Relaxed structures: Fm-3m TiN(100) on P4/mmm FePt(001)

4 cells of TiN(100) on 5 of FePt(001), with [01-1] along [120]; the film is strained by +1.9% and +1.9% in the plane and −0.5% along its normal. The learned potential PET-MAD placed the film on the substrate, for up to three pairs of terminations. DFT then relaxed up to 6 Å on each side of the interface, with the rest of the substrate held and the rest of the film rigid, and the same atoms of each slab alone.

The strained slab of Fm-3m TiN(100) alone (24 N and 24 Ti atoms), relaxed in r2SCAN+rVV10:
48
Lattice="2.7272 5.4544 0 -5.4544 2.7272 0 0 0 24" pbc="T T F"
N -1.365 1.366 6.73
N -4.092 2.73 6.73
N -0.001 4.093 6.73
N -2.728 5.457 6.73
Ti 0.681 2.048 6.885
Ti -2.046 3.411 6.885
Ti 2.044 4.775 6.885
Ti -0.683 6.139 6.885
N 0.681 2.048 8.846
N -2.046 3.411 8.846
N 2.045 4.775 8.846
N -0.683 6.139 8.846
Ti -1.364 1.366 8.879
Ti -4.092 2.73 8.879
Ti 0 4.094 8.88
Ti -2.728 5.458 8.88
Ti 0.682 2.047 10.932
Ti -2.046 3.412 10.932
Ti 2.045 4.775 10.932
Ti -0.682 6.139 10.932
N -1.364 1.366 10.976
N -4.091 2.729 10.975
N -0.001 4.093 10.975
N -2.728 5.457 10.976
N 0.683 2.047 13.037
N -2.044 3.411 13.037
N 2.047 4.774 13.037
N -0.681 6.138 13.037
Ti -1.365 1.367 13.063
Ti -4.093 2.731 13.063
Ti -0.002 4.095 13.063
Ti -2.729 5.458 13.063
Ti 0.681 2.048 15.133
Ti -2.046 3.411 15.133
Ti 2.045 4.775 15.133
Ti -0.682 6.138 15.133
N -1.362 1.365 15.153
N -4.09 2.729 15.153
N 0.001 4.092 15.153
N -2.726 5.456 15.153
Ti -1.363 1.365 17.115
Ti -4.09 2.729 17.115
Ti 0.001 4.092 17.115
Ti -2.726 5.456 17.115
N 0.684 2.049 17.278
N -2.043 3.412 17.278
N 2.047 4.776 17.278
N -0.68 6.14 17.278
